Relaxed structures from a DFT study of P on Se's site in free-standing monolayer InSe

They can include metastable forms and reference structures, such as a clean host or a free molecule. Learned potentials proposed many of the starting structures, and made any amorphous part.

A slab (In72PSe71, charge +2, net moment 1 μB), relaxed in rev-vdW-DF2:
144
Lattice="24.2958 0 0 -12.1479 21.0408 0 0 0 21" pbc="T T F"
Se 0.136 2.26 7.523
Se 4.221 2.307 7.484
Se -10.01 19.74 7.481
Se 2.017 5.973 7.646
Se 10.011 19.817 7.644
Se 8.183 2.349 7.732
Se 6.093 5.862 7.747
Se -8.067 16.29 7.736
Se 12.143 16.343 7.741
Se -6.002 19.834 7.698
Se 12.228 2.353 7.842
Se 10.166 5.841 7.816
Se 4.045 9.386 7.799
Se 8.101 9.357 7.847
Se -6.047 12.786 7.846
Se 14.196 12.828 7.809
Se 2.027 12.853 7.825
Se 6.064 12.868 7.822
Se 10.123 12.86 7.844
Se -4.018 16.32 7.839
Se 4.058 16.371 7.826
Se 8.07 16.356 7.798
Se -1.965 19.874 7.831
Se 14.234 5.834 7.898
Se -0.014 9.331 7.873
Se 12.182 9.336 7.878
Se 16.238 9.308 7.896
Se -2.013 12.806 7.882
Se 0.033 16.35 7.871
Se 2.078 19.894 7.877
Se 6.086 19.898 7.873
Se 16.315 2.361 7.961
Se 18.285 5.811 7.996
Se -4.009 9.241 7.961
Se 20.43 2.382 8.19
Se -1.969 5.667 8.19
In 2.211 3.524 8.685
In 12.228 20.872 8.686
In -8.093 21.037 8.833
In 8.114 0.018 9.022
In 6.112 3.486 8.97
In 4.054 7.021 9.023
In -10.09 17.516 8.971
In -6.084 17.519 9.022
In 10.124 17.529 9.023
In 12.189 0.023 9.132
In 10.167 3.499 9.098
In 8.112 6.989 9.073
In 12.175 6.987 9.141
In 2.027 10.524 9.123
In 6.059 10.536 9.102
In 10.137 10.519 9.105
In 14.212 10.519 9.142
In -8.075 13.996 9.098
In -4.047 13.984 9.131
In 0.016 14 9.137
In 4.043 14.035 9.119
In 8.084 14.038 9.102
In 12.179 14.033 9.074
In -2.007 17.532 9.094
In 2.06 17.543 9.138
In 6.076 17.535 9.124
In 16.234 0.005 9.206
In -1.587 3.256 9.247
In 14.225 3.502 9.19
In 0.091 7.019 9.179
In 16.227 7 9.228
In -6.044 10.479 9.189
In -2.009 10.488 9.206
In 8.143 20.961 9.178
In 18.283 3.519 9.337
In 20.269 6.957 9.337
P -0.437 2.591 11.529
In 2.028 3.656 11.471
In 12.024 20.964 11.471
In 3.964 0.05 11.645
In 8.044 0.037 11.83
In 5.986 3.496 11.783
In 4.028 7.017 11.841
In -10.161 17.621 11.783
In -6.135 17.571 11.83
In 10.115 17.554 11.841
In 12.136 0.026 11.941
In 10.075 3.501 11.903
In 8.077 6.987 11.883
In 2.017 10.537 11.933
In 6.044 10.531 11.912
In 10.118 10.53 11.922
In -4.077 14.028 11.942
In 0.003 14.018 11.947
In 4.036 14.04 11.926
In -8.124 14.075 11.904
In 8.08 14.053 11.912
In 12.164 14.065 11.882
In 2.038 17.545 11.947
In 6.059 17.537 11.934
In -2.042 17.552 11.912
In 16.188 0.005 12.012
In 14.125 3.509 11.997
In 12.13 6.998 11.952
In 16.161 7.038 12.04
In 0.033 7.058 11.988
In -2.032 10.528 12.011
In -6.1 10.562 11.997
In 14.181 10.553 11.952
In 8.08 20.993 11.987
In 18.111 3.568 12.133
In 20.14 7.083 12.132
In 22.104 3.606 12.941
Se 3.847 2.364 12.955
Se -6.197 19.947 13.03
Se -10.245 20.038 12.959
Se 7.992 2.355 13.133
Se 2.032 5.739 13.125
Se 6.028 5.809 13.116
Se -4.11 16.414 13.137
Se 12.157 16.427 13.121
Se -8.167 16.452 13.13
Se -2.093 19.907 13.146
Se 10.222 19.921 13.126
Se 12.075 2.347 13.248
Se 10.082 5.834 13.203
Se 4.035 9.321 13.187
Se 8.079 9.337 13.153
Se 12.139 9.361 13.194
Se -6.119 12.921 13.244
Se -2.04 12.893 13.244
Se 2.03 12.863 13.239
Se 6.068 12.866 13.202
Se 10.13 12.889 13.157
Se 14.16 12.904 13.21
Se -0.018 16.38 13.188
Se 4.05 16.364 13.239
Se 8.122 16.398 13.188
Se 1.989 19.873 13.249
Se 16.11 2.324 13.349
Se 14.129 5.848 13.29
Se -4.079 9.438 13.348
Se 0.019 9.379 13.29
Se 16.173 9.392 13.292
Se 6.062 19.847 13.289
Se 18.153 5.887 13.436
Se 20.021 2.219 13.518
Se -2.032 6.104 13.519

A slab (In72PSe71, charge +1), relaxed in rev-vdW-DF2:
144
Lattice="24.2958 0 0 -12.1479 21.0408 0 0 0 21" pbc="T T F"
Se 0.147 2.253 7.529
Se 4.23 2.299 7.495
Se -10 19.734 7.496
Se 8.188 2.336 7.741
Se 6.104 5.864 7.749
Se 2.026 5.969 7.652
Se -8.052 16.289 7.74
Se 12.146 16.329 7.749
Se -5.989 19.823 7.684
Se 10.016 19.809 7.651
Se 12.224 2.34 7.845
Se 10.165 5.846 7.807
Se 12.172 9.337 7.834
Se 4.058 9.386 7.797
Se 8.112 9.359 7.8
Se -6.037 12.791 7.845
Se 10.124 12.843 7.799
Se 14.192 12.821 7.807
Se 2.024 12.856 7.829
Se 6.073 12.859 7.81
Se -4.006 16.32 7.786
Se 8.073 16.34 7.797
Se 0.024 16.351 7.826
Se 4.051 16.367 7.829
Se -1.964 19.857 7.786
Se 14.225 5.835 7.894
Se -0.011 9.334 7.875
Se 16.232 9.31 7.894
Se -2.012 12.813 7.861
Se 2.07 19.884 7.862
Se 6.084 19.89 7.874
Se 16.312 2.354 7.959
Se 18.284 5.809 7.992
Se -4.006 9.244 7.96
Se 20.432 2.376 8.193
Se -1.965 5.664 8.193
In 2.224 3.521 8.693
In 12.234 20.862 8.693
In -8.064 21.021 8.841
In 6.126 3.488 8.972
In 4.069 7.025 9.025
In -10.081 17.497 8.972
In -6.047 17.507 9.022
In 10.124 17.511 9.025
In -4.013 21.031 9.022
In 10.168 3.507 9.092
In 8.124 7.016 9.072
In 12.165 7.01 9.136
In 2.039 10.526 9.119
In 6.091 10.525 9.099
In 10.135 10.513 9.103
In 14.185 10.507 9.136
In -8.076 13.988 9.092
In -4.035 14.011 9.125
In 0.007 14.022 9.13
In 4.056 14.023 9.112
In 8.103 14.01 9.098
In 12.158 14.005 9.072
In -2.01 17.525 9.091
In 2.033 17.53 9.129
In 6.076 17.519 9.119
In 0.021 21.036 9.125
In -1.582 3.251 9.245
In 14.216 3.502 9.182
In 0.097 7.022 9.176
In 16.218 7.002 9.22
In -6.048 10.485 9.182
In -2.007 10.509 9.199
In 4.069 21.031 9.198
In 8.14 20.952 9.176
In 18.278 3.516 9.331
In 20.267 6.96 9.331
P -0.431 2.587 11.525
In 2.036 3.651 11.476
In 12.028 20.958 11.476
In 3.99 0.035 11.651
In 8.064 0.009 11.826
In 5.997 3.498 11.785
In 4.042 7.02 11.841
In 10.114 17.538 11.841
In -10.154 17.604 11.785
In -6.099 17.56 11.826
In 12.115 0 11.932
In 10.075 3.511 11.898
In 8.087 7.013 11.878
In 12.119 7.021 11.943
In 2.028 10.539 11.928
In 6.075 10.521 11.906
In 10.115 10.525 11.912
In 14.152 10.541 11.943
In -0.007 14.04 11.937
In 4.048 14.028 11.919
In 8.098 14.026 11.905
In 12.142 14.037 11.878
In -4.065 14.055 11.932
In 16.17 14.068 11.898
In -2.045 17.546 11.898
In 2.01 17.534 11.937
In 6.059 17.522 11.928
In 14.115 3.509 11.988
In 16.15 7.041 12.031
In 0.039 7.062 11.984
In -2.03 10.549 12.004
In 18.191 10.569 11.988
In 4.022 21.032 12.003
In 8.076 20.982 11.983
In 18.1 3.566 12.124
In 20.135 7.089 12.124
In 22.097 3.608 12.917
Se 3.855 2.357 12.953
Se -6.182 19.934 13.044
Se -10.237 20.03 12.951
Se 8 2.342 13.12
Se 2.037 5.74 13.122
Se 6.04 5.812 13.113
Se -8.151 16.448 13.12
Se 12.159 16.41 13.114
Se 10.22 19.914 13.122
Se 12.072 2.334 13.231
Se 10.083 5.84 13.202
Se 4.047 9.325 13.182
Se 8.089 9.34 13.191
Se 12.128 9.363 13.224
Se -6.109 12.926 13.23
Se -2.039 12.902 13.248
Se 2.025 12.869 13.222
Se 6.076 12.857 13.202
Se 10.129 12.872 13.191
Se 14.157 12.896 13.201
Se -4.097 16.415 13.177
Se -0.029 16.382 13.215
Se 4.041 16.36 13.222
Se 8.121 16.381 13.181
Se -2.092 19.888 13.178
Se 1.979 19.863 13.248
Se 16.103 2.317 13.336
Se 14.12 5.85 13.278
Se -4.078 9.443 13.335
Se 0.019 9.383 13.278
Se 16.167 9.395 13.278
Se 6.056 19.84 13.278
Se 18.149 5.887 13.425
Se 20.019 2.218 13.504
Se -2.035 6.102 13.505

A slab (In72PSe71, net moment 1 μB), relaxed in rev-vdW-DF2:
144
Lattice="24.2958 0 0 -12.1479 21.0408 0 0 0 21" pbc="T T F"
Se 4.053 2.336 7.829
Se 8.102 2.336 7.802
Se 12.148 2.336 7.799
Se 16.194 2.336 7.801
Se 20.243 2.336 7.828
Se -2.025 5.849 7.828
Se 2.025 5.849 7.828
Se 6.075 5.845 7.802
Se 10.123 5.844 7.798
Se 14.172 5.844 7.798
Se 18.221 5.845 7.801
Se 0 9.35 7.81
Se -4.049 9.355 7.801
Se 4.049 9.355 7.802
Se 8.098 9.352 7.798
Se 12.148 9.352 7.796
Se 16.197 9.352 7.798
Se -6.073 12.859 7.799
Se -2.024 12.858 7.804
Se 2.024 12.858 7.804
Se 6.073 12.859 7.799
Se 10.123 12.858 7.798
Se 14.173 12.858 7.798
Se -8.095 16.363 7.801
Se -4.049 16.366 7.804
Se 0 16.365 7.803
Se 4.049 16.366 7.803
Se 8.096 16.363 7.801
Se 12.148 16.364 7.801
Se -10.12 19.87 7.829
Se -6.076 19.873 7.811
Se -2.025 19.871 7.804
Se 2.025 19.871 7.803
Se 6.076 19.873 7.81
Se 10.12 19.87 7.828
Se 0 2.338 7.94
In 8.1 0.001 9.096
In 12.148 0 9.092
In 16.195 0.001 9.095
In 6.087 3.511 9.098
In 10.126 3.507 9.089
In 14.17 3.507 9.089
In 18.209 3.511 9.097
In 0 7.021 9.115
In 4.059 7.023 9.098
In 8.101 7.015 9.089
In 12.148 7.015 9.087
In 16.195 7.015 9.088
In 20.236 7.023 9.097
In -6.076 10.522 9.089
In -2.026 10.522 9.096
In 2.026 10.522 9.096
In 6.076 10.522 9.089
In 10.124 10.52 9.087
In 14.172 10.52 9.086
In -8.098 14.025 9.089
In -4.049 14.027 9.092
In 0 14.028 9.093
In 4.049 14.027 9.092
In 8.098 14.025 9.089
In 12.148 14.025 9.089
In -6.074 17.532 9.096
In -2.024 17.534 9.093
In 2.024 17.534 9.093
In 6.074 17.532 9.095
In 10.12 17.521 9.097
In 14.175 17.521 9.098
In -8.092 21.037 9.116
In 8.092 21.037 9.115
In 2.062 3.529 9.153
In 22.234 3.528 9.152
In 12.148 20.998 9.153
In 8.102 0.001 11.903
In 12.148 0 11.898
In 16.193 0.001 11.902
In 6.091 3.513 11.902
In 10.128 3.508 11.896
In 14.168 3.508 11.895
In 18.205 3.513 11.9
In 0 7.02 11.921
In 4.063 7.025 11.902
In 8.103 7.016 11.896
In 12.148 7.015 11.893
In 16.193 7.016 11.895
In 20.233 7.025 11.9
In -6.077 10.524 11.895
In -2.027 10.523 11.902
In 2.027 10.523 11.903
In 6.077 10.524 11.896
In 10.124 10.52 11.893
In 14.171 10.52 11.893
In -8.097 14.023 11.895
In -4.049 14.027 11.898
In 0 14.028 11.899
In 4.049 14.027 11.898
In 8.097 14.023 11.895
In 12.148 14.022 11.895
In -6.073 17.531 11.903
In -2.024 17.534 11.9
In 2.024 17.533 11.899
In 6.073 17.53 11.902
In 10.12 17.516 11.901
In 14.176 17.516 11.901
In -8.093 21.038 11.922
In 8.093 21.038 11.921
In 0 0.014 11.989
In -2.013 3.5 11.989
In 2.013 3.5 11.99
P 0 2.338 12.99
Se 4.087 2.337 13.204
Se 8.111 2.338 13.192
Se 12.148 2.338 13.187
Se 16.185 2.338 13.191
Se 20.208 2.337 13.203
Se 6.083 5.85 13.192
Se 10.126 5.846 13.185
Se 14.17 5.846 13.184
Se 18.213 5.85 13.191
Se -2.044 5.878 13.203
Se 2.043 5.878 13.204
Se -4.056 9.362 13.191
Se 0 9.364 13.197
Se 4.056 9.362 13.192
Se 8.101 9.354 13.185
Se 12.148 9.352 13.184
Se 16.195 9.353 13.184
Se -6.074 12.858 13.187
Se -2.025 12.862 13.189
Se 2.025 12.862 13.189
Se 6.074 12.858 13.187
Se 10.123 12.855 13.184
Se 14.173 12.855 13.184
Se -8.093 16.354 13.192
Se -4.047 16.363 13.19
Se 0 16.365 13.19
Se 4.047 16.363 13.189
Se 8.093 16.354 13.191
Se 12.148 16.355 13.192
Se -10.104 19.839 13.204
Se 10.104 19.839 13.203
Se -6.063 19.866 13.197
Se -2.022 19.871 13.19
Se 2.022 19.871 13.189
Se 6.063 19.866 13.196

A slab (In72PSe71, charge -1), relaxed in rev-vdW-DF2:
144
Lattice="24.2958 0 0 -12.1479 21.0408 0 0 0 21" pbc="T T F"
Se 8.093 2.338 7.723
Se 12.148 2.337 7.718
Se 16.204 2.337 7.722
Se 20.272 2.342 7.746
Se -2.016 5.82 7.749
Se 2.017 5.821 7.748
Se 6.066 5.841 7.723
Se 10.12 5.844 7.717
Se 14.175 5.844 7.716
Se 18.23 5.84 7.723
Se -4.046 9.346 7.72
Se 0 9.341 7.732
Se 4.046 9.346 7.726
Se 8.096 9.349 7.718
Se 16.199 9.35 7.715
Se 12.147 9.351 7.714
Se -6.073 12.858 7.715
Se -2.023 12.856 7.721
Se 2.025 12.855 7.723
Se 6.074 12.858 7.72
Se 10.123 12.861 7.718
Se 14.171 12.861 7.715
Se -8.101 16.37 7.72
Se -4.051 16.367 7.721
Se 0.001 16.365 7.722
Se 4.052 16.366 7.724
Se 8.102 16.371 7.724
Se 12.147 16.374 7.722
Se -10.141 19.891 7.749
Se -6.084 19.877 7.727
Se -2.028 19.873 7.721
Se 2.027 19.872 7.722
Se 6.083 19.877 7.734
Se 10.14 19.891 7.748
Se -0.001 2.338 7.797
Se 4.024 2.344 7.75
In 4.033 0.008 9.034
In 8.088 0 9.011
In 12.147 0 9.007
In 16.204 0.002 9.014
In 20.262 0.01 9.037
In 6.053 3.498 9.016
In 10.118 3.503 9.005
In 14.179 3.503 9.005
In 18.244 3.497 9.015
In -4.03 7 9.015
In 0 6.995 9.036
In 4.03 6.999 9.017
In 8.087 7.007 9.006
In 12.147 7.011 9.001
In 16.207 7.008 9.004
In -6.068 10.517 9.003
In -2.022 10.512 9.012
In 2.021 10.512 9.015
In 6.068 10.517 9.008
In 10.121 10.522 9.002
In 14.174 10.522 9
In -8.098 14.034 9.003
In -4.049 14.027 9.005
In 0 14.025 9.01
In 4.049 14.027 9.01
In 8.099 14.034 9.008
In 12.148 14.04 9.005
In -6.079 17.542 9.01
In -2.026 17.535 9.009
In 2.027 17.535 9.011
In 6.079 17.54 9.015
In -10.126 17.557 9.014
In 10.126 17.557 9.016
In -0.004 0.012 9.139
In -2.016 3.499 9.139
In 2.013 3.503 9.139
In 4.036 0.008 11.844
In 8.092 0.001 11.818
In 12.147 0 11.813
In 16.202 0.002 11.82
In 20.263 0.009 11.847
In 6.048 3.499 11.82
In 10.118 3.503 11.811
In 14.179 3.504 11.81
In 18.249 3.497 11.82
In -4.028 6.996 11.819
In 0.001 6.997 11.846
In 4.029 6.994 11.822
In 8.088 7.007 11.812
In 12.148 7.011 11.807
In 16.207 7.008 11.809
In -6.069 10.517 11.808
In -2.024 10.514 11.819
In 2.023 10.514 11.821
In 6.068 10.517 11.814
In 10.121 10.521 11.808
In 14.174 10.522 11.806
In -8.098 14.033 11.808
In -4.05 14.027 11.811
In 0 14.025 11.816
In 4.049 14.027 11.816
In 8.099 14.034 11.813
In 12.148 14.039 11.81
In -6.079 17.539 11.817
In -2.026 17.535 11.815
In 2.027 17.535 11.817
In 6.079 17.537 11.822
In -10.129 17.559 11.819
In 10.129 17.563 11.821
In 0 0.175 11.959
In -1.873 3.418 11.959
In 1.872 3.421 11.959
Se 4.064 2.336 13.129
Se 8.101 2.34 13.101
Se 12.149 2.34 13.098
Se 16.196 2.342 13.102
Se 20.233 2.337 13.133
Se 6.074 5.844 13.107
Se 10.124 5.845 13.096
Se 14.173 5.846 13.095
Se 18.221 5.845 13.102
Se -2.031 5.856 13.13
Se 2.031 5.858 13.134
Se -4.054 9.352 13.101
Se -0.001 9.362 13.113
Se 4.053 9.351 13.103
Se 8.1 9.351 13.097
Se 12.149 9.351 13.094
Se 16.196 9.352 13.094
Se -6.075 12.857 13.097
Se -2.027 12.86 13.102
Se 2.025 12.86 13.105
Se 6.076 12.858 13.101
Se 10.125 12.857 13.096
Se 14.173 12.858 13.094
Se -8.099 16.361 13.1
Se -4.049 16.363 13.101
Se -0.001 16.365 13.103
Se 4.048 16.363 13.105
Se 8.101 16.362 13.104
Se 12.149 16.365 13.104
Se -10.115 19.86 13.128
Se -6.065 19.866 13.113
Se -2.023 19.872 13.102
Se 2.022 19.872 13.104
Se 6.064 19.867 13.112
Se 10.115 19.86 13.134
P 0.001 2.337 13.286
